Relaxed surfaces of Zr2Co3Ga (P63/mmc)

Miller indices refer to the conventional cell with roughly a = 5.0 Å, c = 7.8 Å. A slab's termination, or an adsorbate's site, needn't be the most stable one. Unless it was free, the lattice is the bulk crystal's, which may come from another functional.

A (10-12) slab (18 Co, 6 Ga and 12 Zr atoms), relaxed in RPBE:
36
Lattice="5.1107 0 0 0 11.8135 0 0 0 23.5275" pbc="T T F"
Zr 0 3.107 7.771
Co 1.259 11.798 8.253
Co 3.851 11.798 8.253
Zr 2.555 9.261 8.413
Co 0 5.433 8.642
Ga 0 7.785 8.595
Ga 2.555 1.983 8.716
Zr 2.555 6.097 9.288
Co 0 10.11 9.252
Co 1.245 3.676 9.862
Co 3.865 3.676 9.862
Zr 0 1.147 10.15
Zr 2.555 11.288 10.507
Co 1.324 8.463 10.696
Co 3.787 8.463 10.696
Zr 0 5.921 11.137
Co 2.555 2.031 11.386
Ga 2.555 4.454 11.764
Ga 0 10.361 11.764
Co 2.555 6.878 12.141
Zr 0 2.988 12.39
Co 1.324 0.446 12.831
Co 3.787 0.446 12.831
Zr 2.555 9.435 13.021
Zr 0 7.762 13.378
Co 1.245 5.233 13.665
Co 3.865 5.233 13.665
Zr 2.555 2.812 14.239
Co 0 10.613 14.275
Ga 2.555 6.925 14.811
Ga 0 1.124 14.932
Co 0 3.476 14.885
Zr 2.555 11.461 15.115
Co 1.259 8.924 15.275
Co 3.851 8.924 15.275
Zr 0 5.802 15.756

A (10-12) slab with N added as an adsorbate (18 Co, 6 Ga, 1 N and 12 Zr atoms), relaxed in RPBE with the first 21 atoms held:
37
Lattice="5.1107 0 0 0 11.8135 0 0 0 23.5275" pbc="T T F"
Zr 0 3.107 6.521
Co 1.259 11.798 7.003
Co 3.851 11.798 7.003
Zr 2.555 9.261 7.163
Ga 0 7.785 7.345
Co 0 5.433 7.392
Ga 2.555 1.983 7.466
Zr 2.555 6.097 8.038
Co 0 10.11 8.002
Co 1.245 3.676 8.612
Co 3.865 3.676 8.612
Zr 0 1.147 8.9
Zr 2.555 11.288 9.257
Co 1.324 8.463 9.446
Co 3.787 8.463 9.446
Zr 0 5.921 9.887
Co 2.555 2.031 10.136
Ga 2.555 4.454 10.514
Ga 0 10.361 10.514
Co 2.555 6.878 10.891
Zr 0 2.988 11.14
Co 1.342 0.431 11.521
Co 3.788 0.456 11.519
Zr 2.549 9.463 11.747
Zr 5.08 7.789 12.09
Co 1.169 5.339 12.376
Co 3.789 5.227 12.471
Co 5.089 10.628 13.018
Zr 2.541 3.005 13.287
Ga 2.513 7.032 13.477
Ga 0.044 1.166 13.577
Co 0.055 3.509 13.639
Zr 2.607 11.494 13.81
Co 1.343 9.04 14.021
Co 3.964 8.855 14.054
N 3.703 4.469 14.349
Zr 5.054 5.969 14.618

A (10-12) slab with N added as an adsorbate (18 Co, 6 Ga, 1 N and 12 Zr atoms), relaxed in RPBE with the first 21 atoms held:
37
Lattice="5.1107 0 0 0 11.8135 0 0 0 23.5275" pbc="T T F"
Zr 0 3.107 6.521
Co 1.259 11.798 7.003
Co 3.851 11.798 7.003
Zr 2.555 9.261 7.163
Ga 0 7.785 7.345
Co 0 5.433 7.392
Ga 2.555 1.983 7.466
Zr 2.555 6.097 8.038
Co 0 10.11 8.002
Co 1.245 3.676 8.612
Co 3.865 3.676 8.612
Zr 0 1.147 8.9
Zr 2.555 11.288 9.257
Co 1.324 8.463 9.446
Co 3.787 8.463 9.446
Zr 0 5.921 9.887
Co 2.555 2.031 10.136
Ga 2.555 4.454 10.514
Ga 0 10.361 10.514
Co 2.555 6.878 10.891
Zr 0 2.988 11.14
Co 1.316 0.443 11.589
Co 3.795 0.444 11.589
Zr 2.555 9.443 11.755
Zr 0 7.733 12.211
Co 1.233 5.226 12.428
Co 3.878 5.226 12.428
Zr 2.555 2.799 12.954
Co 0 10.667 13.008
Ga 2.555 6.95 13.461
Co 0 3.455 13.558
Ga 0.001 1.143 13.701
Zr 2.557 11.502 13.886
Co 1.333 9.014 14.161
Co 3.776 9.013 14.161
Zr 0 5.819 14.62
N 5.11 7.837 14.581

A (10-12) slab with N added as an adsorbate (18 Co, 6 Ga, 1 N and 12 Zr atoms), relaxed in RPBE with the first 21 atoms held:
37
Lattice="5.1107 0 0 0 11.8135 0 0 0 23.5275" pbc="T T F"
Zr 0 3.107 6.521
Co 1.259 11.798 7.003
Co 3.851 11.798 7.003
Zr 2.555 9.261 7.163
Ga 0 7.785 7.345
Co 0 5.433 7.392
Ga 2.555 1.983 7.466
Zr 2.555 6.097 8.038
Co 0 10.11 8.002
Co 1.245 3.676 8.612
Co 3.865 3.676 8.612
Zr 0 1.147 8.9
Zr 2.555 11.288 9.257
Co 1.324 8.463 9.446
Co 3.787 8.463 9.446
Zr 0 5.921 9.887
Co 2.555 2.031 10.136
Ga 2.555 4.454 10.514
Ga 0 10.361 10.514
Co 2.555 6.878 10.891
Zr 0 2.988 11.14
Co 1.392 0.418 11.502
Co 3.844 0.45 11.465
Zr 2.563 9.539 11.854
Zr 5.107 7.779 12.133
Co 1.193 5.228 12.425
Co 3.84 5.231 12.423
Co 0.044 10.573 12.992
Zr 2.478 2.942 13.076
Ga 2.54 6.941 13.543
Ga 0.427 1.017 13.666
Co 4.945 3.364 13.743
Zr 2.992 11.718 13.98
Co 1.246 8.919 14.053
Co 3.837 8.931 14.059
N 3.816 1.842 14.317
Zr 5.1 5.765 14.494
